Relaxed structures from a DFT study of these cases:
- an O vacancy near the interface of amorphous Al2O3 on amorphous InGa3Zn2O8
- an O vacancy with added 2 H near the interface of amorphous Al2O3 on amorphous InGa3Zn2O8

They can include metastable forms and reference structures, such as a clean host or a free molecule. Learned potentials proposed many of the starting structures, and made any amorphous part.

A periodic cell (Al52Ga30H2In10O157Zn20, charge +2), relaxed in r2SCAN:
271
Lattice="11 0 0 0 11 0 0 0 25.3497" pbc="T T T"
Ga 8.413 3.873 0.177
O 7.862 9.339 0.235
In 2.589 3.875 0.438
O 0.281 9.752 0.354
Zn 7.523 0.269 0.702
Zn 3.687 0.591 0.718
O 5.638 7.166 0.779
Ga 5.607 5.175 0.986
Ga 3.568 7.294 1.04
Ga 9.557 9.053 0.995
O 8.94 5.49 1.051
In 10.963 6.068 1.117
O 5.758 3.139 1.205
O 3.762 5.412 1.168
O 1.644 7.379 1.426
O 9.089 2.836 1.547
O 2.919 2.169 1.633
O 3.244 9.973 1.647
Zn 0.033 2.8 1.673
O 0.262 0.88 1.753
Zn 1.419 10.255 2.09
O 8.942 10.516 2.14
O 6.217 0.301 2.151
O 0.79 4.438 2.325
O 9.944 7.707 2.286
H 1.571 7.257 2.407
Ga 6.043 2.05 2.619
O 6.058 5.467 2.823
Zn 8.335 6.341 2.763
O 3.978 7.781 2.834
O 7.312 7.962 3.152
Ga 10.135 0.334 3.3
Zn 8.79 3.58 3.279
Ga 5.675 7.239 3.381
Ga 3.829 9.723 3.409
Ga 2.841 1.984 3.461
In 7.25 9.994 3.485
O 0.296 9.832 3.662
O 2.708 0.232 3.905
O 7.315 2.403 3.884
O 4.649 2.472 3.87
Zn 4.813 4.529 3.925
O 1.055 6.765 3.893
Ga 10.711 8.037 3.968
Ga 1.301 4.795 4.068
O 9.988 1.927 4.27
O 8.756 5.178 4.276
O 5.393 9.767 4.377
O 1.773 2.921 4.564
Zn 2.89 7.094 4.561
O 3.135 5.163 4.67
O 8.72 10.712 4.862
O 2.982 8.928 5.074
Ga 8.277 1.536 5.242
O 5.147 7.207 5.194
Zn 1.605 10.317 5.172
Ga 5.462 2.398 5.603
O 5.923 4.205 5.619
O 9.986 7.955 5.614
O 0.534 4.704 5.793
Zn 10.684 2.93 5.902
Ga 4.686 8.888 6.01
O 6.641 1.088 6.097
In 7.834 4.971 6.195
Zn 4.839 5.813 6.438
O 8.74 2.857 6.519
In 2.427 3.854 6.556
Zn 10.764 6.323 6.621
O 4.014 2.418 6.739
In 9.117 9.552 6.679
O 0.516 10.295 6.691
O 4.553 10.486 7.001
O 7.058 9.139 7.111
O 0.943 2.457 7.441
O 1.385 7.077 7.397
O 9.219 5.684 7.48
Ga 6.339 10.799 7.492
O 3.625 5.099 7.735
O 6.344 5.978 7.654
Zn 1.468 0.57 7.812
O 4.239 8.071 7.805
Ga 0.856 8.741 7.779
O 8.771 0.211 8.083
Ga 4.431 1.941 8.465
In 8.045 2.241 8.519
O 10.11 8.821 8.453
O 6.131 1.24 8.7
Zn 2.909 6.715 8.698
Ga 3.863 9.818 8.676
In 6.201 7.815 8.765
O 3.149 0.754 8.917
O 2.021 9.575 8.874
Ga 5.494 4.834 8.997
Ga 0.382 2.753 9.229
O 7.157 4.016 9.173
Zn 8.793 5.152 9.275
O 9.663 3.228 9.529
O 5.579 9.781 9.522
O 0.251 0.869 9.68
O 4.505 3.321 9.665
O 1.64 3.975 9.794
Ga 9.583 10.937 9.781
Ga 9.518 7.919 9.94
O 4.875 6.319 9.959
O 7.799 7.31 9.966
Zn 1.921 0.078 10.399
O 10.102 6.245 10.352
Zn 6.31 0.284 10.581
O 8.219 1.022 10.557
O 2.127 6.97 10.587
Ga 3.088 3.366 10.829
O 9.814 9.492 10.982
In 0.792 5.433 11.161
O 3.048 9.818 11.284
O 2.443 1.779 11.525
In 9.145 2.604 11.671
Zn 7.859 6.319 11.749
Ga 4.456 6.382 11.768
Ga 2.223 8.32 11.883
O 5.317 1.054 12.049
O 0.009 3.543 11.973
O 3.526 4.702 12.038
O 8.243 4.48 12.156
O 6.098 6.918 12.405
Zn 3.697 0.168 12.534
O 10.3 1.099 12.831
Ga 1.082 1.577 12.818
Ga 9.873 9.127 12.849
O 8.521 7.858 12.948
O 3.506 7.487 12.967
O 0.657 8.352 12.979
O 0.648 5.662 13.274
Ga 6.186 1.891 13.402
O 1.978 0.07 13.479
Ga 6.761 8.255 13.538
O 8.034 2.135 13.619
O 5.991 3.703 13.653
Al 0.075 4.075 13.693
Al 7.834 4.103 13.837
Zn 4.109 4.156 13.768
O 6.573 10.05 13.758
O 1.299 2.868 14.077
Al 0.73 7.08 14.263
O 9.731 10.04 14.438
Ga 9.457 0.959 14.594
O 9.565 4.048 14.6
O 7.517 5.616 14.796
Al 3.765 7.513 14.81
O 4.226 5.72 15.014
O 5.522 1.375 15.102
O 5.792 7.626 15.086
O 3.4 9.319 15.07
Al 2.028 10.482 15.121
O 2.114 6.813 15.264
O 10.361 7.295 15.314
Al 6.491 10.858 15.296
O 3.31 3.448 15.502
Al 5.897 5.797 15.625
Al 8.809 6.499 15.721
Al 1.482 2.526 15.845
O 8.081 0.388 15.901
O 10.567 1.917 15.912
Al 2.573 5.15 15.884
Al 9.981 9.001 15.944
O 2.32 0.964 16.022
O 0.719 9.651 16.027
O 0.874 4.3 16.125
O 8.298 8.22 16.078
Al 4.82 2.714 16.154
Al 9.892 3.603 16.402
O 5.864 4.132 16.478
O 5.781 9.825 16.512
Al 6.625 8.223 16.722
Al 4.111 9.384 16.71
O 8.171 2.893 16.943
O 9.059 5.21 16.942
O 4.117 7.676 17.009
O 6.738 6.379 17.186
Al 7.391 4.437 17.359
Al 8.05 1.234 17.461
O 4.383 1.952 17.644
O 2.71 5.336 17.626
O 2.964 10.208 17.646
O 1.624 2.536 17.793
Al 1.208 9.621 17.757
Al 2.757 1.033 17.896
O 10.264 9.11 18.091
O 10.383 3.479 18.247
Al 1.269 4.355 18.24
Al 2.964 7.004 18.156
O 6.62 0.641 18.33
O 1.49 7.97 18.267
O 6.939 8.553 18.449
O 9.434 0.817 18.483
Al 0.004 1.808 18.526
O 0.972 0.199 18.579
O 0.218 5.736 18.658
Al 7.342 6.851 18.925
Al 9.56 5.067 19.008
Al 10.843 7.444 18.989
O 7.605 4.773 19.096
O 9.082 6.877 19.125
Al 5.208 1.573 19.186
Al 6.461 10.078 19.333
Al 9.521 10.238 19.316
O 3.477 0.954 19.663
O 4.829 9.347 19.671
O 3.561 6.827 19.795
O 2.017 4.219 20.013
O 6.042 2.911 20.124
O 6.065 6.45 20.103
O 0.548 1.891 20.246
O 8.025 10.062 20.226
Al 1.064 0.151 20.45
Al 6.238 4.704 20.504
O 5.772 0.456 20.62
Al 4.987 7.825 20.647
O 2.204 9.76 20.62
O 0.262 7.526 20.726
O 10.515 10.316 20.744
Al 3.882 10.494 20.652
O 9.822 4.76 20.782
Al 3.029 5.477 20.781
Al 1.437 3.025 21.185
Al 6.62 1.802 21.45
O 4.464 4.603 21.395
Al 1.836 8.132 21.515
Al 0.143 5.845 21.622
O 6.306 8.533 21.697
O 1.915 6.244 21.907
O 3.675 8.181 21.93
Al 7.669 9.532 21.874
O 8.32 2.248 21.951
O 7.268 4.825 22.046
Al 8.891 4.025 22.1
O 1.039 0.435 22.272
O 2.781 2.406 22.264
O 0.565 3.964 22.358
Al 10.686 10.163 22.529
O 3.985 10.896 22.492
Al 4.219 3.375 22.646
O 9.179 9.054 22.71
O 5.716 2.437 22.841
O 7.176 0.042 22.865
Al 2.542 0.783 23.009
O 10.089 6.139 22.999
O 0.945 8.911 23.054
Al 6.648 5.726 23.449
Al 8.476 1.27 23.462
O 5.067 6.34 23.537
Al 4.334 7.884 23.497
Al 5.457 10.761 23.508
Al 9.288 7.511 23.568
O 9.983 0.394 23.907
O 9.357 3.688 23.881
Al 0.135 3.84 24.01
O 7.638 7.086 24.036
O 5.466 9.128 24.188
O 4.112 3.448 24.413
O 2.078 0.091 24.636
Al 1.678 9.23 24.622
O 3.054 8.124 24.75
Al 5.762 2.575 24.757
O 6.722 4.53 24.833
O 5.135 0.845 24.87
O 7.573 1.87 24.873
O 0.646 2.43 24.995
O 0.986 5.01 24.998
H 9.979 7.779 25.106
Al 6.654 8.164 25.084
Al 0.323 0.663 25.206

A periodic cell (Al52Ga30H2In10O157Zn20, charge +2), relaxed in r2SCAN:
271
Lattice="11 0 0 0 11 0 0 0 25.3497" pbc="T T T"
Ga 8.352 3.754 0.067
O 7.755 9.388 0.244
In 2.6 3.84 0.378
H 8.699 6.274 0.393
O 0.064 9.813 0.367
Zn 7.193 0.259 0.644
Zn 3.559 0.684 0.677
O 5.653 7.104 0.676
Ga 5.582 5.156 0.994
O 8.966 5.586 1.025
Ga 3.633 7.309 0.955
Ga 9.432 9.198 1.032
O 3.71 5.41 1.129
O 1.657 7.776 1.085
O 5.785 3.162 1.179
Zn 10.943 3.009 1.451
O 0.205 1.121 1.558
O 9.015 3.01 1.569
In 0.208 6.308 1.562
O 3.002 2.272 1.692
O 3.28 10.09 1.676
Zn 1.439 9.613 1.762
O 6.124 0.344 2.246
O 8.871 10.624 2.19
O 0.832 4.48 2.339
O 9.847 7.823 2.311
Ga 6.001 2.113 2.645
O 3.974 7.806 2.736
O 6.035 5.526 2.815
Zn 8.306 6.431 2.923
Ga 10.271 0.478 3.049
O 7.262 8.037 3.084
Zn 8.768 3.6 3.347
Ga 5.638 7.316 3.391
Ga 3.834 9.874 3.407
Ga 2.84 2.036 3.481
O 0.369 9.923 3.499
In 7.243 10.064 3.543
O 0.896 6.766 3.716
O 7.302 2.426 3.895
O 4.64 2.592 3.886
Zn 4.783 4.623 3.945
Ga 10.704 8.194 3.968
O 2.879 0.353 4.104
Ga 1.288 4.775 4.107
O 9.983 1.913 4.222
O 8.746 5.213 4.318
Zn 2.776 7.141 4.253
O 5.376 9.7 4.39
O 1.756 2.94 4.61
O 3.079 5.248 4.635
O 2.895 8.91 4.967
O 8.648 10.693 4.97
Zn 1.582 10.395 5.092
Ga 8.285 1.516 5.217
O 5.113 7.206 5.176
Ga 5.439 2.461 5.605
O 5.899 4.26 5.631
O 10.013 8.018 5.609
O 0.505 4.719 5.812
Zn 10.681 2.91 5.883
Ga 4.53 8.841 5.979
O 6.599 1.128 6.067
In 7.792 4.971 6.259
Zn 4.776 5.863 6.444
O 8.739 2.85 6.486
In 2.394 3.857 6.602
Zn 10.734 6.351 6.605
In 9.112 9.587 6.724
O 0.549 10.301 6.656
O 4.01 2.444 6.765
O 4.475 10.446 6.976
O 7.073 9.179 7.207
O 0.919 2.453 7.448
O 1.361 7.068 7.399
Ga 6.254 10.805 7.365
O 9.197 5.724 7.487
O 6.301 6.024 7.648
Ga 0.86 8.748 7.74
Zn 1.476 0.57 7.795
O 3.611 5.096 7.754
O 4.186 8.052 7.783
O 8.893 0.262 8.095
O 10.122 8.802 8.439
Ga 4.434 1.93 8.479
In 8.036 2.198 8.492
O 6.117 1.165 8.675
Zn 2.873 6.718 8.702
Ga 3.83 9.8 8.687
In 6.173 7.835 8.779
O 3.138 0.754 8.917
O 1.993 9.573 8.88
O 7.135 4 9.027
Ga 5.462 4.84 8.961
Ga 0.362 2.745 9.24
Zn 8.787 5.128 9.268
O 9.635 3.22 9.522
O 5.475 9.714 9.604
O 0.254 0.887 9.729
O 4.519 3.311 9.678
O 1.635 3.967 9.782
Ga 9.594 10.947 9.811
Ga 9.51 7.903 9.911
O 4.861 6.31 9.958
O 7.787 7.306 9.962
Zn 1.911 0.078 10.4
O 10.082 6.229 10.355
Zn 6.285 0.231 10.563
O 8.19 1 10.563
O 2.113 6.964 10.588
Ga 3.085 3.362 10.823
O 9.811 9.473 10.971
In 0.783 5.425 11.148
O 3.01 9.818 11.302
O 2.451 1.783 11.536
In 9.128 2.583 11.657
Zn 7.854 6.309 11.732
Ga 4.445 6.375 11.764
O 10.999 3.527 11.947
Ga 2.208 8.31 11.887
O 5.31 1.028 12.041
O 3.508 4.699 12.035
O 8.223 4.458 12.134
O 6.091 6.898 12.4
Zn 3.681 0.165 12.535
O 10.292 1.095 12.816
Ga 1.074 1.578 12.808
Ga 9.863 9.102 12.828
O 8.514 7.834 12.947
O 3.496 7.48 12.966
O 0.645 8.338 12.983
O 0.625 5.649 13.263
Ga 6.176 1.866 13.39
O 1.962 0.079 13.488
Ga 6.752 8.242 13.522
O 8.023 2.116 13.616
O 5.98 3.68 13.636
Al 0.051 4.059 13.661
Zn 4.101 4.134 13.754
Al 7.821 4.083 13.819
O 6.575 10.037 13.756
O 1.28 2.87 14.074
Al 0.717 7.06 14.258
O 9.716 10.027 14.409
Ga 9.447 0.944 14.574
O 9.555 4.032 14.584
O 7.509 5.594 14.78
Al 3.752 7.502 14.809
O 4.215 5.702 14.999
O 5.52 1.357 15.099
O 5.783 7.611 15.069
O 3.373 9.311 15.067
Al 2.006 10.48 15.123
O 2.101 6.786 15.257
O 10.352 7.284 15.314
Al 6.492 10.844 15.293
O 3.301 3.425 15.491
Al 5.888 5.779 15.599
Al 8.796 6.486 15.706
Al 1.458 2.503 15.842
O 8.087 0.357 15.905
O 10.556 1.897 15.885
Al 2.572 5.123 15.866
Al 9.961 8.999 15.912
O 2.31 0.955 16.034
O 0.686 9.667 16.031
Al 4.807 2.689 16.149
O 8.286 8.209 16.065
O 0.868 4.272 16.153
Al 9.882 3.571 16.384
O 5.851 4.112 16.455
O 5.765 9.812 16.502
Al 6.607 8.208 16.699
Al 4.091 9.383 16.703
O 8.164 2.866 16.921
O 9.052 5.184 16.922
O 4.107 7.667 16.975
O 6.732 6.361 17.155
Al 7.379 4.409 17.325
Al 8.059 1.212 17.462
O 4.375 1.935 17.648
O 2.709 5.314 17.608
O 2.94 10.197 17.645
O 1.61 2.513 17.82
Al 1.185 9.625 17.762
Al 2.751 1.021 17.914
Al 2.948 6.99 18.109
O 10.258 9.108 18.106
O 10.367 3.455 18.241
Al 1.253 4.341 18.203
O 1.475 7.951 18.207
O 6.62 0.623 18.321
O 6.927 8.53 18.428
O 9.432 0.816 18.513
O 0.956 0.194 18.621
Al 0.003 1.806 18.59
O 0.201 5.722 18.628
Al 7.336 6.828 18.884
Al 10.825 7.438 18.921
Al 9.54 5.044 18.954
O 7.593 4.747 19.057
O 9.072 6.854 19.087
Al 5.205 1.538 19.185
Al 6.465 10.062 19.306
Al 9.538 10.232 19.343
O 4.831 9.351 19.631
O 3.488 0.919 19.672
O 3.571 6.813 19.736
O 1.96 4.246 20.004
O 6.063 2.875 20.104
O 6.067 6.426 20.062
O 8.023 10.038 20.21
O 0.532 1.882 20.332
Al 1.058 0.127 20.492
Al 6.235 4.677 20.459
O 5.786 0.423 20.628
O 0.27 7.513 20.648
Al 5.002 7.811 20.566
O 2.187 9.724 20.58
O 9.811 4.722 20.727
Al 3.045 5.468 20.726
Al 3.87 10.451 20.678
O 10.512 10.285 20.789
Al 1.389 3.09 21.227
O 4.456 4.552 21.313
Al 6.627 1.779 21.435
Al 0.169 5.838 21.448
Al 1.852 8.12 21.457
O 6.307 8.506 21.675
O 3.706 8.234 21.824
O 1.952 6.282 21.856
Al 7.658 9.526 21.854
O 8.335 2.205 21.954
Al 8.891 3.962 22.039
O 7.289 4.777 21.977
O 2.738 2.432 22.237
O 1.101 0.262 22.314
O 0.595 4.151 22.356
O 3.961 10.937 22.526
Al 4.212 3.355 22.593
Al 10.747 10.064 22.584
O 9.163 9.063 22.707
O 5.704 2.401 22.818
O 7.172 0.016 22.876
O 10.161 6.165 22.91
Al 2.516 0.843 23.064
O 0.882 8.64 23.109
O 5.179 6.317 23.299
Al 4.452 7.854 23.329
Al 8.488 1.2 23.442
Al 6.727 5.684 23.39
Al 9.348 7.536 23.541
Al 5.434 10.771 23.51
O 9.333 3.919 23.832
O 10.032 0.446 23.88
Al 0.019 4.673 23.929
O 7.716 7.035 24.066
O 5.469 9.115 24.14
O 4.14 3.456 24.365
O 3.184 7.764 24.537
Al 1.429 7.697 24.557
O 2.022 0.727 24.738
Al 5.755 2.594 24.724
O 7.61 1.915 24.829
O 6.716 4.534 24.801
O 5.229 0.821 24.936
O 0.803 6.022 24.859
O 0.709 3.413 25.043
Al 6.648 8.151 25.034
H 9.887 7.846 25.081
Al 0.318 0.506 25.22

A periodic cell (Al52Ga30H2In10O157Zn20, charge +2), relaxed in r2SCAN:
271
Lattice="11 0 0 0 11 0 0 0 25.3497" pbc="T T T"
Ga 8.348 3.752 0.064
O 7.792 9.382 0.21
In 2.579 3.828 0.428
H 8.766 6.269 0.373
O 0.093 9.775 0.389
O 5.658 7.035 0.546
Zn 7.327 0.28 0.699
Zn 3.562 0.67 0.668
Ga 5.619 5.134 0.995
O 9.015 5.557 0.984
Ga 3.639 7.251 0.988
Ga 9.459 9.173 1.028
O 5.827 3.146 1.169
O 3.76 5.353 1.173
Zn 10.938 2.987 1.514
O 0.201 1.102 1.573
O 9.004 3.001 1.564
In 0.282 6.314 1.558
O 3.29 10.077 1.645
O 3.015 2.244 1.696
O 1.904 7.578 1.707
Zn 1.486 9.479 1.691
O 6.144 0.324 2.222
O 8.875 10.618 2.171
O 0.885 4.461 2.331
O 9.884 7.797 2.279
Ga 6.007 2.089 2.636
O 4.227 7.877 2.687
O 6.109 5.502 2.799
Zn 8.374 6.405 2.902
Ga 10.292 0.439 3.07
O 7.344 8.029 3.066
Zn 8.761 3.593 3.346
Ga 3.9 9.852 3.36
Ga 2.855 2.002 3.486
Ga 5.754 7.269 3.462
O 0.352 9.88 3.507
In 7.249 10.049 3.545
Zn 2.645 7.197 3.817
O 7.31 2.409 3.879
O 4.651 2.585 3.864
Zn 4.755 4.627 3.876
O 0.711 6.658 3.881
Ga 10.649 8.179 3.993
O 2.904 0.316 4.089
Ga 1.314 4.777 4.135
O 9.998 1.903 4.223
O 8.75 5.199 4.322
O 5.401 9.751 4.427
O 3.099 5.375 4.488
O 1.831 2.959 4.627
O 2.92 8.825 4.853
O 8.651 10.697 4.963
Zn 1.619 10.307 5.054
Ga 8.282 1.515 5.209
O 5.302 7.216 5.241
Ga 5.427 2.475 5.589
O 5.87 4.27 5.591
O 9.941 8.023 5.634
Zn 10.645 2.905 5.906
O 0.525 4.666 5.856
Ga 4.499 8.788 5.933
O 6.585 1.139 6.053
In 7.75 4.99 6.242
Zn 4.714 5.855 6.394
O 8.71 2.855 6.478
Zn 10.716 6.329 6.55
In 2.367 3.794 6.649
O 0.588 10.256 6.635
In 9.095 9.604 6.733
O 4.015 2.42 6.771
O 4.426 10.401 6.951
O 7.071 9.2 7.241
Ga 6.198 10.798 7.296
O 0.895 2.399 7.461
O 9.172 5.727 7.466
O 1.283 7.037 7.467
O 6.259 5.995 7.64
O 3.584 5.08 7.727
Zn 1.497 0.535 7.761
O 4.15 8.018 7.758
Ga 0.83 8.732 7.763
O 8.938 0.295 8.073
Ga 4.434 1.905 8.486
In 8.019 2.18 8.481
O 10.099 8.863 8.484
O 6.105 1.119 8.66
Zn 2.843 6.696 8.682
In 6.149 7.82 8.75
Ga 3.811 9.761 8.669
O 3.127 0.735 8.911
Ga 5.449 4.826 8.945
O 1.978 9.55 8.897
O 7.12 3.978 9.034
Ga 0.346 2.709 9.249
Zn 8.781 5.106 9.238
O 9.622 3.206 9.519
O 5.424 9.666 9.626
O 4.503 3.301 9.668
O 0.24 0.874 9.775
O 1.616 3.949 9.775
Ga 9.596 10.916 9.793
O 4.84 6.294 9.945
Ga 9.476 7.901 9.915
O 7.752 7.315 9.966
Zn 1.899 0.064 10.392
O 10.041 6.223 10.358
Zn 6.279 0.186 10.539
O 8.183 0.97 10.555
O 2.091 6.95 10.586
Ga 3.073 3.363 10.816
O 9.783 9.46 10.995
In 0.753 5.42 11.13
O 2.982 9.819 11.321
O 2.452 1.786 11.545
In 9.113 2.567 11.645
Zn 7.838 6.298 11.717
Ga 4.437 6.371 11.743
O 10.976 3.533 11.941
Ga 2.179 8.304 11.869
O 5.322 1.016 12.025
O 3.505 4.696 12.031
O 8.207 4.448 12.138
O 6.076 6.883 12.414
Zn 3.682 0.176 12.513
O 10.298 1.111 12.842
Ga 1.082 1.58 12.82
Ga 9.848 9.089 12.84
O 3.485 7.479 12.941
O 8.507 7.809 12.972
O 0.638 8.339 12.993
O 0.621 5.653 13.262
Ga 6.174 1.86 13.376
O 1.989 0.099 13.514
Ga 6.746 8.232 13.525
O 8.019 2.121 13.62
Al 0.032 4.066 13.645
O 5.963 3.671 13.659
Zn 4.086 4.148 13.752
Al 7.806 4.084 13.821
O 6.573 10.026 13.764
O 1.267 2.891 14.079
Al 0.721 7.06 14.263
O 9.707 10.027 14.417
Ga 9.451 0.947 14.58
O 9.549 4.051 14.597
O 7.494 5.6 14.784
Al 3.75 7.509 14.751
O 4.21 5.719 15.01
O 5.519 1.355 15.091
O 5.758 7.623 15.084
O 3.381 9.29 15.102
Al 2.032 10.494 15.14
O 2.112 6.806 15.268
O 10.359 7.287 15.324
Al 6.492 10.843 15.294
O 3.3 3.447 15.503
Al 5.88 5.799 15.61
Al 8.795 6.492 15.689
Al 1.467 2.54 15.841
O 8.086 0.372 15.906
O 10.557 1.923 15.913
Al 2.596 5.156 15.903
Al 9.965 9.002 15.917
O 2.303 0.986 16.047
O 0.692 9.688 16.024
Al 4.819 2.703 16.125
O 8.282 8.208 16.064
O 0.893 4.301 16.182
Al 9.856 3.584 16.392
O 5.84 4.133 16.463
O 5.774 9.82 16.518
Al 6.608 8.215 16.717
Al 4.107 9.362 16.735
O 8.148 2.885 16.939
O 9.027 5.201 16.928
O 4.164 7.676 17.125
O 6.728 6.375 17.17
Al 7.363 4.436 17.329
Al 8.064 1.224 17.459
O 4.397 1.955 17.628
O 2.957 10.226 17.635
O 2.721 5.341 17.666
Al 1.204 9.651 17.742
Al 2.769 1.053 17.902
O 1.63 2.562 17.857
O 10.254 9.107 18.083
O 10.354 3.471 18.249
Al 1.212 4.384 18.164
Al 2.945 7.016 18.188
O 1.476 7.982 18.193
O 6.635 0.632 18.329
O 6.962 8.549 18.443
O 9.445 0.829 18.502
O 0.138 5.748 18.507
O 0.967 0.223 18.592
Al 0.01 1.826 18.567
Al 7.319 6.842 18.907
Al 10.831 7.438 18.893
Al 9.517 5.068 18.954
O 7.579 4.783 19.069
Al 5.227 1.562 19.161
O 9.063 6.878 19.164
Al 6.494 10.072 19.317
Al 9.557 10.243 19.319
O 3.512 0.972 19.658
O 4.868 9.356 19.671
O 3.353 6.938 19.924
O 5.955 6.421 20.008
O 6.075 2.886 20.101
O 1.799 4.435 20.145
O 8.057 10.097 20.219
O 0.541 1.895 20.315
Al 6.206 4.685 20.448
Al 1.093 0.142 20.452
O 2.268 9.777 20.494
O 5.784 0.439 20.626
O 0.471 7.337 20.575
O 9.801 4.724 20.747
Al 5.048 7.855 20.659
O 10.585 10.215 20.729
Al 3.939 10.527 20.673
Al 3.024 5.506 20.882
Al 1.372 3.083 21.251
O 4.419 4.521 21.307
Al 1.99 8.167 21.265
Al 6.627 1.785 21.439
Al 0.197 5.744 21.438
O 6.425 8.47 21.647
O 3.758 8.307 21.9
Al 7.723 9.534 21.853
O 8.338 2.187 21.959
Al 8.85 3.939 22.029
O 7.27 4.788 21.951
O 2.733 2.428 22.228
O 2.034 6.306 22.193
O 1.126 0.266 22.266
O 0.591 4.13 22.4
Al 10.83 10.015 22.537
O 3.991 10.97 22.522
Al 4.207 3.333 22.612
O 9.23 9.052 22.687
O 5.715 2.416 22.817
O 0.986 8.619 22.896
O 7.186 10.992 22.881
O 10.347 6.253 22.959
Al 2.522 0.832 23.064
O 5.156 6.32 23.178
Al 8.511 1.159 23.446
Al 6.701 5.688 23.376
Al 4.412 7.835 23.43
Al 5.445 10.763 23.535
Al 9.362 7.538 23.557
O 9.309 3.981 23.807
Al 1.568 7.156 23.767
O 10.065 0.42 23.877
Al 0.021 4.588 23.988
O 7.721 7.028 24.014
O 5.457 9.099 24.153
O 4.12 3.446 24.374
O 3.08 7.645 24.569
O 2.023 0.703 24.725
Al 5.755 2.584 24.729
O 7.64 1.901 24.818
O 6.711 4.517 24.766
O 5.225 0.83 24.927
O 0.931 5.911 24.887
Al 6.678 8.15 25.023
O 0.687 3.324 25.069
H 9.886 7.807 25.092
Al 0.334 0.473 25.246
